Relaxed structures from a DFT study of these cases:
- the reaction CoCl2* + CO(g) → CoCl2(CO)* at the added Co atom (originally bonded to 3 Co) on Co(0001) with an adatom
- the reaction CoCl2(CO)* → CoCl2(CO)(g) at the added Co atom (originally bonded to 3 Co) on Co(0001) with an adatom
- the reaction Co* + 2 HCl(g) + CO(g) → CoCl2(CO)(g) + H2(g) at the added Co atom (originally bonded to 3 Co) on Co(0001) with an adatom
- the etch reaction Co(s) + 2 HCl(g) + CO(g) → CoCl2(CO)(g) + H2(g) of bulk Co (P63/mmc)
- the added Co atom (originally bonded to 3 Co) carrying 2 Cl on Co(0001) with an adatom
- the added Co atom (originally bonded to 3 Co) carrying 2 Cl and 1 CO on Co(0001) with an adatom

They can include metastable forms and reference structures, such as a clean host or a free molecule. Learned potentials proposed many of the starting structures, and made any amorphous part.

A slab (Cl2Co76, net moment 132.7 μB), relaxed in r2SCAN+rVV10 with the first 25 atoms held:
78
Lattice="12.3167 0 0 6.1583 10.6666 0 0 0 25" pbc="T T F"
Co 0 0 6
Co 2.463 0 6
Co 4.927 0 6
Co 7.39 0 6
Co 9.853 0 6
Co 1.232 2.133 6
Co 3.695 2.133 6
Co 6.158 2.133 6
Co 8.622 2.133 6
Co 11.085 2.133 6
Co 2.463 4.267 6
Co 4.927 4.267 6
Co 7.39 4.267 6
Co 9.853 4.267 6
Co 12.317 4.267 6
Co 3.695 6.4 6
Co 6.158 6.4 6
Co 8.622 6.4 6
Co 11.085 6.4 6
Co 13.548 6.4 6
Co 4.927 8.533 6
Co 7.39 8.533 6
Co 9.853 8.533 6
Co 12.317 8.533 6
Co 14.78 8.533 6
Co 2.467 1.43 7.94
Co 4.924 1.408 7.947
Co 7.374 1.412 7.918
Co 9.861 1.424 7.939
Co 8.593 3.566 7.944
Co 11.099 3.561 7.904
Co 4.908 5.681 7.913
Co 7.382 5.663 7.942
Co 9.862 5.699 7.948
Co 6.152 7.827 7.942
Co 8.623 7.841 7.902
Co 13.553 7.827 7.93
Co 9.849 9.976 7.949
Co 12.326 1.411 7.955
Co 3.676 3.565 7.952
Co 6.165 3.562 7.979
Co 13.559 3.558 7.951
Co 12.3 5.712 7.981
Co 14.778 5.674 7.955
Co 11.091 7.804 7.976
Co 16.024 7.815 7.958
Co 7.379 9.98 7.957
Co 12.309 9.969 7.95
Co 14.78 9.967 7.961
Co 17.249 9.973 7.958
Co 9.875 4.201 9.842
Co 8.582 6.448 9.842
Co 2.456 0.006 9.91
Co 1.235 2.126 9.913
Co 3.698 2.134 9.912
Co 6.149 2.131 9.892
Co 8.607 2.116 9.872
Co 11.091 2.112 9.887
Co 4.923 4.259 9.896
Co 12.332 4.264 9.881
Co 3.691 6.391 9.913
Co 6.138 6.391 9.869
Co 13.551 6.394 9.901
Co 7.376 8.541 9.886
Co 9.862 8.542 9.881
Co 12.316 8.536 9.896
Co 14.783 8.53 9.914
Co 17.232 8.556 9.92
Co 11.089 10.648 9.934
Co 16.02 10.646 9.929
Co 13.548 10.665 9.916
Co 14.769 4.271 9.953
Co 6.157 10.661 9.953
Co 11.052 6.372 10.24
Co 7.409 4.275 10.257
Co 9.215 5.317 11.738
Cl 7.433 4.283 12.563
Cl 10.989 6.364 12.55

A slab (Cl2Co76, net moment 132.6 μB), relaxed in r2SCAN+rVV10 with the first 25 atoms held:
78
Lattice="12.3167 0 0 6.1583 10.6666 0 0 0 25" pbc="T T F"
Co 0 0 6
Co 2.463 0 6
Co 4.927 0 6
Co 7.39 0 6
Co 9.853 0 6
Co 1.232 2.133 6
Co 3.695 2.133 6
Co 6.158 2.133 6
Co 8.622 2.133 6
Co 11.085 2.133 6
Co 2.463 4.267 6
Co 4.927 4.267 6
Co 7.39 4.267 6
Co 9.853 4.267 6
Co 12.317 4.267 6
Co 3.695 6.4 6
Co 6.158 6.4 6
Co 8.622 6.4 6
Co 11.085 6.4 6
Co 13.548 6.4 6
Co 4.927 8.533 6
Co 7.39 8.533 6
Co 9.853 8.533 6
Co 12.317 8.533 6
Co 14.78 8.533 6
Co 2.476 1.42 7.948
Co 4.919 1.419 7.949
Co 9.866 1.418 7.93
Co 12.329 1.418 7.91
Co 8.577 3.539 7.923
Co 3.706 3.578 7.944
Co 11.114 3.556 7.937
Co 9.832 5.704 7.94
Co 12.319 5.659 7.943
Co 14.789 5.696 7.92
Co 6.163 7.823 7.921
Co 11.058 7.834 7.915
Co 13.542 7.833 7.949
Co 7.355 1.412 7.958
Co 6.15 3.55 7.957
Co 13.545 3.572 7.982
Co 4.907 5.712 7.955
Co 7.394 5.682 7.999
Co 8.618 7.796 7.971
Co 16.009 7.845 7.962
Co 7.408 9.965 7.962
Co 9.862 9.971 7.952
Co 12.31 9.967 7.95
Co 14.76 9.973 7.955
Co 17.261 9.981 7.962
Co 9.868 4.179 9.789
Co 11.152 6.455 9.85
Co 4.929 0.007 9.919
Co 7.391 0.002 9.933
Co 3.703 2.138 9.908
Co 6.165 2.146 9.917
Co 8.634 2.092 9.879
Co 11.105 2.093 9.875
Co 13.551 2.142 9.895
Co 4.936 4.276 9.907
Co 14.773 4.26 9.901
Co 6.139 6.411 9.909
Co 13.557 6.391 9.886
Co 15.997 6.392 9.918
Co 4.934 8.539 9.911
Co 7.402 8.527 9.902
Co 9.848 8.54 9.927
Co 14.797 8.533 9.932
Co 12.32 8.554 9.899
Co 8.635 10.647 9.933
Co 16.005 10.627 9.924
Co 6.173 10.662 9.929
Co 7.398 4.265 10.027
Co 8.693 6.406 10.106
Co 12.296 4.265 10.328
Co 10.39 5.332 11.718
Cl 8.12 5.326 12.138
Cl 12.224 4.493 12.629

A slab (Cl2Co76, net moment 132.4 μB), relaxed in r2SCAN+rVV10 with the first 25 atoms held:
78
Lattice="12.3167 0 0 6.1583 10.6666 0 0 0 25" pbc="T T F"
Co 0 0 6
Co 2.463 0 6
Co 4.927 0 6
Co 7.39 0 6
Co 9.853 0 6
Co 1.232 2.133 6
Co 3.695 2.133 6
Co 6.158 2.133 6
Co 8.622 2.133 6
Co 11.085 2.133 6
Co 2.463 4.267 6
Co 4.927 4.267 6
Co 7.39 4.267 6
Co 9.853 4.267 6
Co 12.317 4.267 6
Co 3.695 6.4 6
Co 6.158 6.4 6
Co 8.622 6.4 6
Co 11.085 6.4 6
Co 13.548 6.4 6
Co 4.927 8.533 6
Co 7.39 8.533 6
Co 9.853 8.533 6
Co 12.317 8.533 6
Co 14.78 8.533 6
Co 2.48 1.421 7.942
Co 4.931 1.413 7.947
Co 7.388 1.411 7.935
Co 9.875 1.411 7.938
Co 12.309 1.402 7.95
Co 11.112 3.537 7.935
Co 3.673 3.563 7.945
Co 8.579 3.565 7.916
Co 4.926 5.683 7.936
Co 9.83 5.702 7.926
Co 6.153 7.839 7.934
Co 11.084 7.852 7.883
Co 7.371 9.949 7.95
Co 14.785 9.945 7.941
Co 17.235 9.948 7.93
Co 9.867 9.975 7.948
Co 13.527 3.546 7.972
Co 6.155 3.561 7.966
Co 7.408 5.688 8.003
Co 12.33 5.669 7.984
Co 14.758 5.699 7.964
Co 8.622 7.818 7.968
Co 13.546 7.794 7.967
Co 15.995 7.81 7.955
Co 12.298 9.972 7.963
Co 9.865 4.173 9.794
Co 11.084 6.498 9.809
Co 9.871 0 9.898
Co 12.324 0.025 9.912
Co 3.716 2.117 9.914
Co 6.156 2.146 9.912
Co 8.632 2.113 9.877
Co 13.55 2.146 9.901
Co 2.496 4.267 9.881
Co 4.943 4.257 9.911
Co 6.143 6.418 9.876
Co 16.01 6.407 9.899
Co 7.413 8.518 9.911
Co 14.77 8.531 9.913
Co 9.856 8.56 9.907
Co 12.334 8.566 9.913
Co 17.247 8.56 9.901
Co 8.623 10.65 9.907
Co 13.548 10.662 9.908
Co 4.933 0.016 9.982
Co 11.1 2.14 9.962
Co 7.406 4.257 10.083
Co 12.293 4.275 10.134
Co 8.676 6.39 10.109
Co 13.579 6.409 10.075
Co 10.44 5.273 11.705
Cl 8.229 5.324 12.209
Cl 12.663 5.38 12.191

A slab (Cl2Co76, net moment 132.6 μB), relaxed in r2SCAN+rVV10 with the first 25 atoms held:
78
Lattice="12.3167 0 0 6.1583 10.6666 0 0 0 25" pbc="T T F"
Co 0 0 6
Co 2.463 0 6
Co 4.927 0 6
Co 7.39 0 6
Co 9.853 0 6
Co 1.232 2.133 6
Co 3.695 2.133 6
Co 6.158 2.133 6
Co 8.622 2.133 6
Co 11.085 2.133 6
Co 2.463 4.267 6
Co 4.927 4.267 6
Co 7.39 4.267 6
Co 9.853 4.267 6
Co 12.317 4.267 6
Co 3.695 6.4 6
Co 6.158 6.4 6
Co 8.622 6.4 6
Co 11.085 6.4 6
Co 13.548 6.4 6
Co 4.927 8.533 6
Co 7.39 8.533 6
Co 9.853 8.533 6
Co 12.317 8.533 6
Co 14.78 8.533 6
Co 2.464 1.445 7.943
Co 7.386 1.449 7.949
Co 9.869 1.415 7.948
Co 12.322 1.395 7.945
Co 4.896 5.684 7.949
Co 7.383 5.712 7.903
Co 12.326 5.689 7.888
Co 15.998 7.832 7.943
Co 7.398 9.968 7.935
Co 12.328 9.985 7.922
Co 4.959 1.451 7.955
Co 3.679 3.569 7.959
Co 6.189 3.583 7.958
Co 8.65 3.561 7.976
Co 11.075 3.553 7.969
Co 13.563 3.565 7.956
Co 9.858 5.681 7.969
Co 14.774 5.662 7.97
Co 6.155 7.83 7.951
Co 8.651 7.837 7.958
Co 11.058 7.848 7.96
Co 13.528 7.827 7.961
Co 14.781 9.933 7.962
Co 9.863 9.967 7.972
Co 17.227 9.952 7.955
Co 2.455 0.013 9.888
Co 4.93 -0.001 9.897
Co 9.842 0.002 9.925
Co 3.697 2.13 9.913
Co 6.16 2.142 9.94
Co 8.62 2.117 9.905
Co 11.102 2.14 9.903
Co 13.53 2.15 9.923
Co 4.922 4.246 9.918
Co 7.396 4.265 9.888
Co 12.336 4.281 9.889
Co 3.691 6.395 9.917
Co 6.155 6.387 9.889
Co 8.59 6.388 9.888
Co 11.148 6.391 9.878
Co 13.579 6.399 9.934
Co 7.393 8.527 9.883
Co 12.323 8.54 9.891
Co 14.791 8.518 9.929
Co 17.236 8.534 9.904
Co 13.556 10.663 9.909
Co 18.464 10.654 9.904
Co 2.483 4.258 9.98
Co 9.851 4.268 10.201
Co 9.855 8.534 10.172
Co 9.881 6.478 11.785
Cl 9.852 4.399 12.507
Cl 9.887 8.565 12.486

A slab (Cl2Co76, net moment 132.5 μB), relaxed in r2SCAN+rVV10 with the first 25 atoms held:
78
Lattice="12.3167 0 0 6.1583 10.6666 0 0 0 25" pbc="T T F"
Co 0 0 6
Co 2.463 0 6
Co 4.927 0 6
Co 7.39 0 6
Co 9.853 0 6
Co 1.232 2.133 6
Co 3.695 2.133 6
Co 6.158 2.133 6
Co 8.622 2.133 6
Co 11.085 2.133 6
Co 2.463 4.267 6
Co 4.927 4.267 6
Co 7.39 4.267 6
Co 9.853 4.267 6
Co 12.317 4.267 6
Co 3.695 6.4 6
Co 6.158 6.4 6
Co 8.622 6.4 6
Co 11.085 6.4 6
Co 13.548 6.4 6
Co 4.927 8.533 6
Co 7.39 8.533 6
Co 9.853 8.533 6
Co 12.317 8.533 6
Co 14.78 8.533 6
Co 7.373 1.401 7.934
Co 8.607 3.536 7.948
Co 11.072 3.539 7.881
Co 6.176 3.555 7.946
Co 12.308 5.69 7.94
Co 14.787 5.664 7.94
Co 8.604 7.82 7.941
Co 13.55 7.828 7.915
Co 9.865 9.953 7.949
Co 17.235 9.966 7.946
Co 2.459 1.416 7.963
Co 4.924 1.396 7.963
Co 9.826 1.418 7.957
Co 12.329 1.45 7.961
Co 13.579 3.547 7.996
Co 3.7 3.561 7.97
Co 4.943 5.696 7.954
Co 7.376 5.704 7.953
Co 9.86 5.689 7.973
Co 6.157 7.821 7.951
Co 11.085 7.787 8.003
Co 16.032 7.811 7.95
Co 12.295 9.946 7.959
Co 7.38 9.979 7.954
Co 14.784 9.966 7.959
Co 12.215 4.23 9.81
Co 7.388 0.001 9.915
Co 12.316 0.008 9.908
Co 3.718 2.125 9.892
Co 6.164 2.135 9.904
Co 8.604 2.117 9.91
Co 11.072 2.103 9.904
Co 4.928 4.272 9.902
Co 7.398 4.287 9.918
Co 9.832 4.261 9.895
Co 3.705 6.379 9.916
Co 6.152 6.398 9.942
Co 8.628 6.389 9.911
Co 13.607 6.441 9.853
Co 4.938 8.531 9.915
Co 7.379 8.529 9.905
Co 9.844 8.539 9.893
Co 12.327 8.549 9.903
Co 14.804 8.535 9.898
Co 8.637 10.657 9.909
Co 16.022 10.664 9.92
Co 11.087 10.66 9.961
Co 1.245 2.107 10.054
Co 14.75 4.298 10.132
Co 11.12 6.391 10.198
Co 12.968 5.274 11.724
Cl 14.079 3.309 12.159
Cl 11.456 6.656 12.523

A slab (CCl2Co76O, net moment 131.8 μB), relaxed in r2SCAN+rVV10 with the first 25 atoms held:
80
Lattice="12.3167 0 0 6.1583 10.6666 0 0 0 25" pbc="T T F"
Co 0 0 6
Co 2.463 0 6
Co 4.927 0 6
Co 7.39 0 6
Co 9.853 0 6
Co 1.232 2.133 6
Co 3.695 2.133 6
Co 6.158 2.133 6
Co 8.622 2.133 6
Co 11.085 2.133 6
Co 2.463 4.267 6
Co 4.927 4.267 6
Co 7.39 4.267 6
Co 9.853 4.267 6
Co 12.317 4.267 6
Co 3.695 6.4 6
Co 6.158 6.4 6
Co 8.622 6.4 6
Co 11.085 6.4 6
Co 13.548 6.4 6
Co 4.927 8.533 6
Co 7.39 8.533 6
Co 9.853 8.533 6
Co 12.317 8.533 6
Co 14.78 8.533 6
Co 2.454 1.436 7.939
Co 3.724 3.547 7.941
Co 8.629 3.566 7.931
Co 13.553 3.566 7.912
Co 4.919 5.704 7.948
Co 7.393 5.72 7.935
Co 9.824 5.682 7.94
Co 12.319 5.686 7.945
Co 6.153 7.82 7.935
Co 16.02 7.814 7.916
Co 11.079 7.874 7.921
Co 14.769 9.938 7.945
Co 7.406 9.972 7.932
Co 9.839 9.964 7.95
Co 12.32 9.986 7.931
Co 4.959 1.444 7.951
Co 7.382 1.441 7.964
Co 9.856 1.424 7.963
Co 12.313 1.415 7.952
Co 6.171 3.546 7.952
Co 11.077 3.541 7.957
Co 14.757 5.695 7.97
Co 8.614 7.838 8.008
Co 13.547 7.794 7.968
Co 17.219 9.957 7.965
Co 11.053 6.457 9.759
Co 4.922 0.011 9.898
Co 7.397 0.019 9.907
Co 1.263 2.104 9.868
Co 3.711 2.098 9.912
Co 8.598 2.139 9.903
Co 12.367 4.212 9.938
Co 2.474 4.255 9.876
Co 4.939 4.267 9.915
Co 7.426 4.265 9.887
Co 3.69 6.379 9.903
Co 6.173 6.359 9.924
Co 4.925 8.49 9.916
Co 7.333 8.541 9.909
Co 14.809 8.514 9.882
Co 12.356 8.565 9.876
Co 6.164 10.626 9.905
Co 8.638 10.644 9.922
Co 15.999 10.651 9.911
Co 6.165 2.144 9.98
Co 11.097 2.057 9.989
Co 9.896 4.263 10.032
Co 9.83 8.549 10.049
Co 8.593 6.406 10.056
Co 13.522 6.371 10.206
C 11.171 3.642 11.431
Co 11.623 5.474 11.757
Cl 9.771 7.107 11.982
O 11.119 2.663 12.155
Cl 13.22 6.916 12.423

A slab (CCl2Co76O, net moment 132.3 μB), relaxed in r2SCAN+rVV10 with the first 25 atoms held:
80
Lattice="12.3167 0 0 6.1583 10.6666 0 0 0 25" pbc="T T F"
Co 0 0 6
Co 2.463 0 6
Co 4.927 0 6
Co 7.39 0 6
Co 9.853 0 6
Co 1.232 2.133 6
Co 3.695 2.133 6
Co 6.158 2.133 6
Co 8.622 2.133 6
Co 11.085 2.133 6
Co 2.463 4.267 6
Co 4.927 4.267 6
Co 7.39 4.267 6
Co 9.853 4.267 6
Co 12.317 4.267 6
Co 3.695 6.4 6
Co 6.158 6.4 6
Co 8.622 6.4 6
Co 11.085 6.4 6
Co 13.548 6.4 6
Co 4.927 8.533 6
Co 7.39 8.533 6
Co 9.853 8.533 6
Co 12.317 8.533 6
Co 14.78 8.533 6
Co 4.911 1.41 7.934
Co 7.409 1.418 7.944
Co 9.852 1.423 7.948
Co 12.314 1.426 7.941
Co 3.707 3.532 7.95
Co 6.138 3.527 7.941
Co 8.616 3.566 7.93
Co 13.524 3.555 7.948
Co 9.843 5.688 7.94
Co 12.356 5.67 7.928
Co 14.778 5.697 7.924
Co 6.173 7.795 7.941
Co 16.009 7.796 7.928
Co 11.081 7.889 7.936
Co 9.83 9.964 7.933
Co 14.783 9.961 7.937
Co 2.459 1.403 7.956
Co 11.088 3.562 7.958
Co 4.94 5.673 7.957
Co 7.404 5.695 7.962
Co 8.623 7.82 7.976
Co 13.554 7.824 7.996
Co 17.247 9.948 7.955
Co 7.403 9.953 7.965
Co 12.349 9.956 7.951
Co 11.15 6.462 9.716
Co 1.241 2.141 9.913
Co 3.675 2.129 9.927
Co 6.137 2.111 9.894
Co 8.582 2.11 9.888
Co 11.076 2.08 9.923
Co 4.915 4.273 9.931
Co 7.371 4.263 9.892
Co 14.749 4.263 9.878
Co 3.688 6.378 9.921
Co 6.144 6.373 9.922
Co 4.929 8.508 9.9
Co 14.825 8.559 9.896
Co 11.071 10.643 9.891
Co 6.181 10.655 9.904
Co 13.517 10.651 9.938
Co 15.992 10.653 9.907
Co 2.459 0.019 9.956
Co 9.806 4.198 9.988
Co 13.589 6.399 10.04
Co 7.35 8.531 9.964
Co 9.823 8.579 10.001
Co 12.251 4.258 10.079
Co 8.637 6.349 10.069
Co 12.353 8.546 10.07
C 10.943 3.735 11.518
Co 10.479 5.649 11.704
Cl 12.438 7.089 12
Cl 9.052 7.511 12.086
O 11.018 3.032 12.489

A slab (CCl2Co76O, net moment 131.9 μB), relaxed in r2SCAN+rVV10 with the first 25 atoms held:
80
Lattice="12.3167 0 0 6.1583 10.6666 0 0 0 25" pbc="T T F"
Co 0 0 6
Co 2.463 0 6
Co 4.927 0 6
Co 7.39 0 6
Co 9.853 0 6
Co 1.232 2.133 6
Co 3.695 2.133 6
Co 6.158 2.133 6
Co 8.622 2.133 6
Co 11.085 2.133 6
Co 2.463 4.267 6
Co 4.927 4.267 6
Co 7.39 4.267 6
Co 9.853 4.267 6
Co 12.317 4.267 6
Co 3.695 6.4 6
Co 6.158 6.4 6
Co 8.622 6.4 6
Co 11.085 6.4 6
Co 13.548 6.4 6
Co 4.927 8.533 6
Co 7.39 8.533 6
Co 9.853 8.533 6
Co 12.317 8.533 6
Co 14.78 8.533 6
Co 2.487 1.411 7.937
Co 4.956 1.425 7.931
Co 9.856 1.427 7.944
Co 12.327 1.445 7.946
Co 3.72 3.543 7.948
Co 6.152 3.56 7.947
Co 8.638 3.567 7.943
Co 13.565 3.571 7.914
Co 7.385 5.72 7.936
Co 9.819 5.68 7.948
Co 12.326 5.684 7.948
Co 6.15 7.833 7.924
Co 16.021 7.823 7.923
Co 11.084 7.861 7.914
Co 7.408 9.984 7.944
Co 12.337 9.979 7.945
Co 7.402 1.412 7.952
Co 11.071 3.566 7.957
Co 4.908 5.709 7.951
Co 14.757 5.709 7.976
Co 8.619 7.833 7.982
Co 13.557 7.804 7.969
Co 9.881 9.974 7.955
Co 14.786 9.971 7.953
Co 17.262 9.985 7.961
Co 11.042 6.455 9.776
Co 4.924 0.007 9.914
Co 11.081 2.046 9.938
Co 1.263 2.091 9.875
Co 3.706 2.11 9.9
Co 6.17 2.135 9.904
Co 8.601 2.128 9.912
Co 12.347 4.173 9.935
Co 2.471 4.256 9.882
Co 4.934 4.285 9.918
Co 7.431 4.261 9.884
Co 3.689 6.368 9.909
Co 6.183 6.371 9.92
Co 4.917 8.492 9.904
Co 7.362 8.531 9.896
Co 14.796 8.513 9.908
Co 12.341 8.565 9.868
Co 6.158 10.617 9.925
Co 8.629 10.633 9.921
Co 15.983 10.633 9.913
Co 13.537 10.66 9.945
Co 9.816 8.56 10.039
Co 9.903 4.244 10.07
Co 8.603 6.374 10.065
Co 13.512 6.365 10.192
C 11.118 3.59 11.457
Co 11.651 5.447 11.752
Cl 9.831 7.102 11.965
O 11.113 2.807 12.374
Cl 13.315 6.779 12.457
